Relaxed surfaces of Zr3P6O17F8 (P21/m)

Miller indices refer to the conventional cell with roughly a = 5.6 Å, b = 5.5 Å, c = 30.2 Å, beta = 95.5°. A slab's termination, or an adsorbate's site, needn't be the most stable one. Unless it was free, the lattice is the bulk crystal's, which may come from another functional.

A (100) slab (32 F, 68 O, 24 P and 12 Zr atoms), relaxed in r2SCAN+rVV10 with the first 68 atoms held:
136
Lattice="5.4815 0 0 0 30.1268 0 0 0 28.8948" pbc="T T F"
O 4.111 10.731 11.708
O 2.839 17.963 11.742
O 5.383 17.963 11.742
P 1.37 13.995 11.899
Zr 1.37 28.335 11.913
O 2.852 8.567 12.031
O 5.37 8.567 12.031
F 4.111 15.893 12.133
O 1.37 6.015 12.231
P 4.111 9.354 12.314
Zr 4.111 23.629 12.392
O 0.11 3.852 12.528
O 2.631 3.852 12.528
O 4.111 1.306 12.714
P 1.37 4.627 12.824
Zr 1.37 18.891 12.962
O 2.851 29.271 13.016
O 5.371 29.271 13.016
F 1.37 10.971 13.06
O 1.37 26.722 13.203
P 4.111 30.047 13.31
F 1.37 14.405 13.368
O 0.109 24.56 13.503
O 2.631 24.56 13.503
F 4.111 6.273 13.562
O 4.111 22.016 13.699
P 1.37 25.335 13.798
F 4.111 9.568 13.851
O 2.861 19.843 14.012
O 5.361 19.843 14.012
F 1.37 1.561 14.051
F 1.37 17.383 14.144
P 4.111 20.638 14.3
F 1.37 4.837 14.358
F 4.111 26.982 14.536
P 1.37 11.181 14.595
F 4.111 0.132 14.844
F 4.111 14.436 14.751
O 0.12 11.976 14.883
O 2.621 11.976 14.883
F 1.37 22.251 15.044
P 4.111 6.484 15.097
O 1.37 9.803 15.196
F 1.37 25.546 15.332
O 2.85 7.259 15.392
O 5.372 7.259 15.392
F 4.111 17.414 15.526
P 1.37 1.772 15.585
O 4.111 5.097 15.692
F 4.111 20.848 15.834
O 0.11 2.549 15.879
O 2.631 2.549 15.879
Zr 4.111 12.929 15.932
P 4.111 27.192 16.071
O 1.37 0.386 16.181
O 2.851 27.967 16.367
O 5.371 27.967 16.367
Zr 1.37 8.19 16.503
P 1.37 22.465 16.581
O 4.111 25.804 16.664
F 1.37 15.926 16.762
O 0.111 23.252 16.864
O 2.63 23.252 16.864
Zr 4.111 3.484 16.982
P 4.111 17.824 16.996
O 0.098 13.856 17.153
O 2.643 13.856 17.153
O 1.37 21.088 17.186
F 1.37 10.398 7.488
F 4.111 5.707 7.992
F 1.37 0.992 8.481
P 1.37 10.614 9.011
F 4.111 26.418 8.968
F 4.111 13.905 9.242
O 0.118 11.404 9.317
O 2.623 11.404 9.317
P 4.111 5.916 9.518
F 1.37 21.683 9.476
O 1.37 9.237 9.626
O 2.851 6.691 9.826
O 5.372 6.691 9.826
P 1.37 1.204 10.006
F 4.111 16.855 9.967
O 4.111 4.53 10.123
O 0.111 1.981 10.313
O 2.63 1.981 10.313
Zr 4.111 12.359 10.365
P 4.111 26.625 10.494
O 1.37 29.947 10.615
O 2.851 27.399 10.804
O 5.371 27.399 10.804
Zr 1.37 7.627 10.937
P 1.37 21.895 11.004
O 4.111 25.237 11.096
F 1.37 15.367 11.203
O 0.111 22.68 11.303
O 2.63 22.68 11.303
Zr 4.111 2.919 11.417
P 4.111 17.259 11.437
O 0.099 13.293 11.593
O 2.642 13.293 11.593
O 1.37 20.518 11.618
O 4.111 11.301 17.277
O 2.839 18.526 17.302
O 5.383 18.526 17.302
P 1.37 14.56 17.458
Zr 1.37 28.9 17.478
O 2.852 9.139 17.592
O 5.37 9.139 17.592
F 4.111 16.452 17.692
O 1.37 6.582 17.799
P 4.111 9.924 17.891
Zr 4.111 24.192 17.958
O 0.11 4.42 18.091
O 2.63 4.42 18.091
O 4.111 1.872 18.28
P 1.37 5.194 18.401
Zr 1.37 19.461 18.53
O 2.851 29.838 18.582
O 5.371 29.838 18.582
O 1.37 27.289 18.772
P 4.111 0.488 18.888
F 1.37 14.964 18.928
O 0.11 25.128 19.068
O 2.631 25.128 19.068
O 4.111 22.582 19.269
F 4.111 10.136 19.419
P 1.37 25.903 19.377
O 2.859 20.415 19.578
O 5.364 20.415 19.578
F 1.37 17.914 19.652
F 1.37 5.401 19.927
P 4.111 21.205 19.884
F 4.111 0.7 20.414
F 1.37 26.112 20.903
F 4.111 21.421 21.407

A (10-1) slab (32 F, 68 O, 24 P and 12 Zr atoms), relaxed in r2SCAN+rVV10 with the first 70 atoms held:
136
Lattice="5.4815 0 0 0 30.0811 0 0 0 29.0298" pbc="T T F"
F 1.37 16.071 11.705
F 4.111 13.063 11.756
Zr 4.111 1.887 11.924
O 2.861 18.513 12.029
O 5.361 18.513 12.029
O 4.111 20.707 12.124
Zr 1.37 6.601 12.323
O 0.109 23.243 12.401
O 2.631 23.243 12.401
P 4.111 19.241 12.459
O 1.37 25.423 12.506
Zr 4.111 11.363 12.639
P 1.37 23.95 12.835
O 2.851 27.963 12.793
O 5.371 27.963 12.793
O 4.111 0.062 12.896
F 4.111 15.846 13.069
O 0.11 2.599 13.184
O 2.631 2.599 13.184
P 4.111 28.671 13.226
O 1.37 4.779 13.292
F 1.37 20.689 13.489
P 1.37 3.305 13.618
O 2.852 7.325 13.567
O 5.37 7.325 13.567
O 4.111 9.51 13.65
F 4.111 25.433 13.865
P 4.111 8.045 13.991
O 0.098 12.049 14.009
O 2.643 12.049 14.009
F 1.37 14.156 14.008
F 4.111 19.164 14.006
F 1.37 0.065 14.257
P 1.37 12.684 14.441
F 1.37 23.874 14.382
F 4.111 4.787 14.648
P 4.111 15.977 14.589
F 4.111 28.596 14.773
F 1.37 9.496 15.023
F 4.111 14.505 15.022
O 2.839 16.612 15.02
O 5.383 16.612 15.02
P 1.37 20.615 15.039
F 1.37 3.228 15.165
O 1.37 19.15 15.38
P 4.111 25.355 15.411
F 4.111 7.971 15.541
O 0.111 21.336 15.463
O 2.63 21.336 15.463
O 4.111 23.881 15.737
O 2.851 26.061 15.846
O 5.371 26.061 15.846
P 1.37 30.071 15.804
F 1.37 12.815 15.961
O 1.37 28.598 16.133
O 0.11 0.698 16.237
O 2.631 0.698 16.237
P 4.111 4.711 16.195
Zr 1.37 17.298 16.391
O 4.111 3.238 16.524
O 2.85 5.417 16.628
O 5.372 5.417 16.628
P 1.37 9.42 16.57
Zr 4.111 22.06 16.706
O 1.37 7.954 16.906
O 0.12 10.148 17
O 2.621 10.148 17
Zr 1.37 26.774 17.106
F 4.111 12.589 17.325
F 1.37 15.598 17.274
F 4.111 16.325 7.505
F 1.37 21.158 7.911
F 4.111 25.908 8.285
F 1.37 0.539 8.679
P 4.111 16.444 9.031
F 4.111 5.259 9.072
F 1.37 9.966 9.448
F 4.111 14.976 9.448
O 2.839 17.088 9.451
O 5.383 17.088 9.451
P 1.37 21.086 9.452
O 1.37 19.62 9.804
P 4.111 25.829 9.823
O 0.111 21.805 9.889
O 2.63 21.805 9.889
P 1.37 0.463 10.218
O 4.111 24.354 10.158
O 2.851 26.533 10.271
O 5.371 26.533 10.271
P 4.111 5.181 10.61
O 1.37 29.071 10.556
O 0.11 1.168 10.664
O 2.63 1.168 10.664
Zr 1.37 17.77 10.83
O 4.111 3.706 10.946
P 1.37 9.89 10.986
O 2.85 5.884 11.057
O 5.372 5.884 11.057
Zr 4.111 22.534 11.133
O 1.37 8.419 11.326
O 0.118 10.605 11.435
O 2.623 10.605 11.435
Zr 1.37 27.248 11.533
Zr 4.111 1.412 17.497
O 2.858 18.056 17.595
O 5.364 18.056 17.595
O 4.111 20.241 17.704
Zr 1.37 6.126 17.897
P 4.111 18.771 18.043
O 0.11 22.777 17.973
O 2.631 22.777 17.973
O 1.37 24.954 18.084
Zr 4.111 10.89 18.2
P 1.37 23.479 18.42
O 2.851 27.492 18.366
O 5.371 27.492 18.366
O 4.111 29.671 18.474
O 0.11 2.128 18.759
O 2.63 2.128 18.759
P 4.111 28.197 18.812
O 1.37 4.306 18.872
O 2.852 6.856 19.141
O 5.37 6.856 19.141
P 1.37 2.831 19.207
O 4.111 9.04 19.226
P 4.111 7.575 19.578
O 0.099 11.573 19.579
O 2.642 11.573 19.579
F 1.37 13.685 19.582
F 4.111 18.695 19.581
P 1.37 12.216 19.999
F 1.37 23.402 19.958
F 4.111 28.121 20.35
F 1.37 2.752 20.745
F 4.111 7.503 21.119
F 1.37 12.335 21.525

A (001) slab (16 F, 34 O, 12 P and 6 Zr atoms), relaxed in r2SCAN+rVV10 with the first 50 atoms held:
68
Lattice="5.4815 0 0 0 5.589 0 0 0 44.5388" pbc="T T F"
P 1.37 3.492 12.002
F 1.37 1.944 12.056
O 4.111 0.575 12.159
O 1.37 3.951 13.434
F 4.111 2.589 13.532
P 4.111 1.038 13.59
O 2.852 0.677 14.344
O 5.37 0.677 14.344
Zr 1.37 5.088 15.171
O 2.85 3.889 15.985
O 5.372 3.889 15.985
P 4.111 3.517 16.725
F 4.111 1.969 16.781
O 1.37 0.619 16.903
O 4.111 3.969 18.166
P 1.37 1.069 18.344
F 1.37 2.616 18.29
O 0.11 0.695 19.085
O 2.631 0.695 19.085
Zr 4.111 5.09 19.901
O 0.11 3.899 20.72
O 2.631 3.899 20.72
F 1.37 1.98 21.519
P 1.37 3.527 21.463
O 4.111 0.624 21.637
O 1.37 3.98 22.902
F 4.111 2.625 23.02
P 4.111 1.077 23.076
O 2.851 0.706 23.819
O 5.371 0.706 23.819
Zr 1.37 5.103 24.638
O 2.851 3.909 25.454
O 5.371 3.909 25.454
F 4.111 1.988 26.249
P 4.111 3.536 26.195
O 1.37 0.635 26.373
O 4.111 3.985 27.636
P 1.37 1.087 27.813
F 1.37 2.635 27.758
O 0.109 0.715 28.554
O 2.631 0.715 28.554
Zr 4.111 5.105 29.368
O 0.111 3.927 30.195
O 2.63 3.927 30.195
P 1.37 3.566 30.949
F 1.37 2.015 31.007
O 4.111 0.654 31.105
O 1.37 4.03 32.38
P 4.111 1.112 32.537
F 4.111 2.66 32.482
F 1.37 0.621 7.462
F 1.37 2.618 8.728
F 4.111 3.918 8.813
P 1.37 1.102 8.914
O 0.098 0.698 9.567
O 2.643 0.698 9.567
Zr 4.111 4.996 10.396
O 0.12 3.862 11.243
O 2.621 3.862 11.243
O 2.861 0.743 33.295
O 5.362 0.743 33.295
Zr 1.37 5.198 34.143
O 2.838 3.907 34.972
O 5.384 3.907 34.972
P 4.111 3.502 35.625
F 1.37 0.686 35.726
F 4.111 1.986 35.811
F 4.111 3.983 37.077
